Relaxed structures: Ibam SiS2(110) on I-4 Cu2ZnSnS4(100)

2 cells of SiS2(110) on 1 of Cu2ZnSnS4(100), with [001] along [010]; the film is strained by −2.2% and −2.3% in the plane and +1.0% along its normal. The learned potential PET-MAD placed the film on the substrate, for up to three pairs of terminations. DFT then relaxed up to 6 Å on each side of the interface, with the rest of the substrate held and the rest of the film rigid, and the same atoms of each slab alone.

The interface (18 Cu, 68 S, 16 Si, 9 Sn and 9 Zn atoms), relaxed in r2SCAN+rVV10:
120
Lattice="5.3958 0 0 0 10.7689 0 0 0 57.6" pbc="T T F"
S 1.843 4.797 6.982
S 3.369 6.274 7.086
Sn 2.123 8.341 8.197
Zn 5.387 5.524 8.372
Cu 2.264 3.329 8.572
Cu 0.347 10.395 8.962
S 1.499 1.409 9.505
S 4.068 4.079 9.658
S 4.008 9.297 9.67
S 1.252 6.74 9.88
Cu 2.706 5.37 10.975
Zn 2.773 10.751 10.968
Sn 0.036 2.68 11.06
Cu 5.345 8.118 11.123
S 4.066 6.667 12.327
S 1.294 9.521 12.337
S 1.458 4.083 12.436
S 4.011 1.289 12.453
Cu 0 0 13.733
Cu 2.698 2.692 13.733
Zn 0 5.385 13.733
Sn 2.698 8.077 13.733
S 1.393 1.3 15.003
S 3.968 4.085 15.038
S 4.125 9.469 15.125
S 1.305 6.684 15.16
Zn 2.698 0 16.43
Sn 0 2.692 16.43
Cu 2.698 5.385 16.43
Cu 0 8.077 16.43
S 4.091 6.684 17.701
S 1.27 9.469 17.735
S 1.428 4.085 17.823
S 4.003 1.3 17.858
Cu 0 0 19.128
Cu 2.698 2.692 19.128
Zn 0 5.385 19.128
Sn 2.698 8.077 19.128
S 1.393 1.3 20.399
S 3.968 4.085 20.433
S 4.125 9.469 20.521
S 1.305 6.684 20.556
Zn 2.698 0 21.826
Sn 0 2.692 21.826
Cu 2.698 5.385 21.826
Cu 0 8.077 21.826
S 4.091 6.684 23.097
S 1.27 9.469 23.131
S 1.428 4.085 23.219
S 4.003 1.3 23.254
Cu 0 0 24.524
Cu 2.698 2.692 24.524
Zn 0 5.385 24.524
Sn 2.698 8.077 24.524
S 1.381 1.296 25.797
S 3.935 4.091 25.835
S 1.319 6.676 25.936
S 4.103 9.518 25.917
Sn 5.359 2.682 27.193
Cu 0.053 8.151 27.16
Cu 2.662 5.391 27.276
Zn 2.616 10.752 27.261
S 4.154 6.739 28.356
S 1.357 4.037 28.619
S 1.41 9.309 28.588
S 3.908 1.389 28.724
Cu 5.092 10.419 29.285
Zn 0.007 5.507 29.827
Cu 2.901 3.056 29.941
Sn 3.329 8.394 30.031
S 1.999 6.308 31.075
S 3.499 4.819 31.178
S 2.539 1.411 31.826
S 5.074 7.038 33.059
S 5.298 3.377 33.176
Si 3.914 1.785 33.428
Si 1.214 1.74 33.471
S 5.23 0.144 33.693
S 2.399 9.018 34.134
Si 1.04 7.46 34.615
Si 3.735 7.451 34.635
S 2.583 2.048 35.06
S 2.381 5.875 35.066
S 5.093 7.91 36.203
S 5.099 4.401 37.658
S 2.401 9.823 37.654
S 5.098 0.975 38.823
S 2.401 6.359 38.823
Si 1.05 4.781 39.257
Si 3.751 4.781 39.256
Si 1.053 10.166 39.256
Si 3.748 10.166 39.257
S 2.4 3.203 39.691
S 5.098 8.588 39.691
S 5.098 5.146 40.854
S 2.4 10.53 40.854
S 5.1 1.649 42.518
S 2.402 7.033 42.518
S 2.401 3.595 43.682
S 5.098 8.979 43.682
Si 1.05 2.017 44.116
Si 3.751 2.017 44.114
Si 1.053 7.401 44.114
Si 3.748 7.401 44.116
S 2.4 0.438 44.55
S 5.098 5.823 44.55
S 5.098 2.381 45.713
S 2.4 7.765 45.713
S 2.4 4.33 47.39
S 5.098 9.714 47.39
S 2.399 0.839 48.669
S 5.097 6.223 48.669
Si 1.052 4.619 49.004
Si 3.746 4.621 49.005
Si 1.048 10.005 49.005
Si 3.75 10.004 49.004
S 5.095 3.022 49.361
S 2.397 8.407 49.361
S 2.398 4.901 50.621
S 5.096 10.285 50.621

The strained slab of Ibam SiS2(110) alone (32 S and 16 Si atoms), relaxed in r2SCAN+rVV10:
48
Lattice="5.3958 0 0 0 10.7689 0 0 0 32" pbc="T T F"
S 2.404 1.902 7.071
S 5.103 7.285 7.073
S 5.102 3.782 8.329
S 2.405 9.166 8.329
Si 1.059 2.185 8.686
Si 3.749 2.185 8.686
Si 1.053 7.57 8.687
Si 3.758 7.57 8.687
S 5.102 0.581 9.021
S 2.405 5.967 9.025
S 2.404 2.477 10.303
S 5.103 7.864 10.305
S 5.105 4.413 11.975
S 2.407 9.798 11.975
S 5.105 0.972 13.141
S 2.407 6.357 13.141
Si 1.057 4.779 13.575
Si 3.757 4.779 13.574
Si 1.059 10.163 13.574
Si 3.755 10.163 13.575
S 2.406 3.2 14.009
S 5.104 8.585 14.009
S 5.104 5.143 15.172
S 2.406 10.527 15.172
S 5.106 1.646 16.836
S 2.408 7.031 16.836
S 2.407 3.592 18
S 5.105 8.976 18
Si 1.057 2.014 18.434
Si 3.757 2.014 18.432
Si 1.059 7.398 18.432
Si 3.755 7.399 18.434
S 2.406 0.436 18.868
S 5.104 5.82 18.868
S 5.104 2.378 20.031
S 2.406 7.763 20.031
S 2.407 4.327 21.708
S 5.105 9.712 21.708
S 2.406 0.836 22.987
S 5.104 6.22 22.987
Si 1.059 4.617 23.322
Si 3.752 4.618 23.323
Si 1.055 10.003 23.323
Si 3.757 10.001 23.322
S 5.101 3.019 23.679
S 2.403 8.404 23.679
S 2.404 4.898 24.939
S 5.102 10.283 24.939

The interface (18 Cu, 68 S, 16 Si, 9 Sn and 9 Zn atoms), relaxed in r2SCAN+rVV10:
120
Lattice="5.3958 0 0 0 10.7689 0 0 0 57.6" pbc="T T F"
S 3.938 6.584 6.62
S 1.429 9.623 6.556
Sn 2.661 8.156 7.869
Zn 5.148 5.97 8.32
Cu 0.255 10.191 8.262
Cu 2.686 2.675 9.087
S 1.24 1.166 9.413
S 4.138 4.163 9.466
S 4.058 9.38 9.544
S 1.423 6.748 9.563
Cu 2.729 5.372 10.84
Cu 0.019 8.05 10.824
Zn 2.709 10.719 10.838
Sn 0.029 2.676 10.929
S 4.102 6.687 12.14
S 1.262 9.462 12.178
S 3.975 1.28 12.303
S 1.463 4.11 12.274
Cu 0 0 13.567
Cu 2.698 2.692 13.567
Zn 0 5.385 13.567
Sn 2.698 8.077 13.567
S 1.393 1.3 14.837
S 3.968 4.085 14.872
S 1.305 6.684 14.994
S 4.125 9.469 14.959
Zn 2.698 0 16.264
Sn 0 2.692 16.264
Cu 2.698 5.385 16.264
Cu 0 8.077 16.264
S 4.091 6.684 17.535
S 1.27 9.469 17.57
S 4.003 1.3 17.692
S 1.428 4.085 17.657
Cu 0 0 18.962
Cu 2.698 2.692 18.962
Zn 0 5.385 18.962
Sn 2.698 8.077 18.962
S 1.393 1.3 20.233
S 3.968 4.085 20.267
S 1.305 6.684 20.39
S 4.125 9.469 20.355
Zn 2.698 0 21.66
Sn 0 2.692 21.66
Cu 2.698 5.385 21.66
Cu 0 8.077 21.66
S 4.091 6.684 22.931
S 1.27 9.469 22.965
S 4.003 1.3 23.088
S 1.428 4.085 23.053
Cu 0 0 24.358
Cu 2.698 2.692 24.358
Zn 0 5.385 24.358
Sn 2.698 8.077 24.358
S 1.426 1.28 25.631
S 3.926 4.12 25.653
S 4.143 9.457 25.748
S 1.288 6.685 25.788
Sn 5.358 2.678 26.982
Cu 2.648 5.362 27.094
Cu 5.353 8.037 27.111
Zn 2.711 10.726 27.093
S 1.363 9.351 28.348
S 3.958 6.738 28.378
S 4.159 1.192 28.524
S 1.244 4.152 28.47
Cu 2.714 2.696 28.907
Zn 0.22 5.934 29.622
Cu 5.177 10.2 29.572
Sn 2.718 8.149 30.067
S 1.406 6.611 31.321
S 3.951 9.712 31.273
S 4.013 4.47 32.994
S 1.248 9.82 33.292
S 1.311 2.561 34.23
S 3.944 7.893 34.529
Si 2.655 4.163 34.608
Si 5.355 4.153 34.615
Si 2.598 9.496 34.892
Si 5.297 9.487 34.891
S 1.303 5.751 34.994
S 3.952 0.326 35.241
S 4.001 3.856 36.22
S 1.25 9.166 36.502
S 1.24 1.913 38.053
S 3.938 7.285 38.054
S 1.239 5.351 39.221
S 3.937 10.736 39.221
Si 2.587 1.545 39.654
Si 5.287 1.545 39.653
Si 2.59 6.93 39.653
Si 5.285 6.93 39.654
S 3.937 3.123 40.089
S 1.239 8.508 40.089
S 1.239 1.181 41.252
S 3.937 6.565 41.252
S 1.241 4.678 42.915
S 3.938 10.062 42.915
S 3.937 2.732 44.08
S 1.239 8.116 44.08
Si 2.587 4.31 44.513
Si 5.287 4.31 44.512
Si 2.59 9.694 44.512
Si 5.285 9.694 44.513
S 1.239 0.504 44.948
S 3.937 5.888 44.948
S 1.239 3.946 46.111
S 3.937 9.33 46.111
S 3.937 1.997 47.788
S 1.239 7.381 47.788
S 1.238 0.103 49.066
S 3.936 5.488 49.066
Si 2.589 1.707 49.401
Si 5.283 1.706 49.402
Si 2.585 7.09 49.402
Si 5.287 7.092 49.401
S 1.236 3.304 49.758
S 3.934 8.689 49.758
S 3.934 1.426 51.019
S 1.236 6.81 51.019
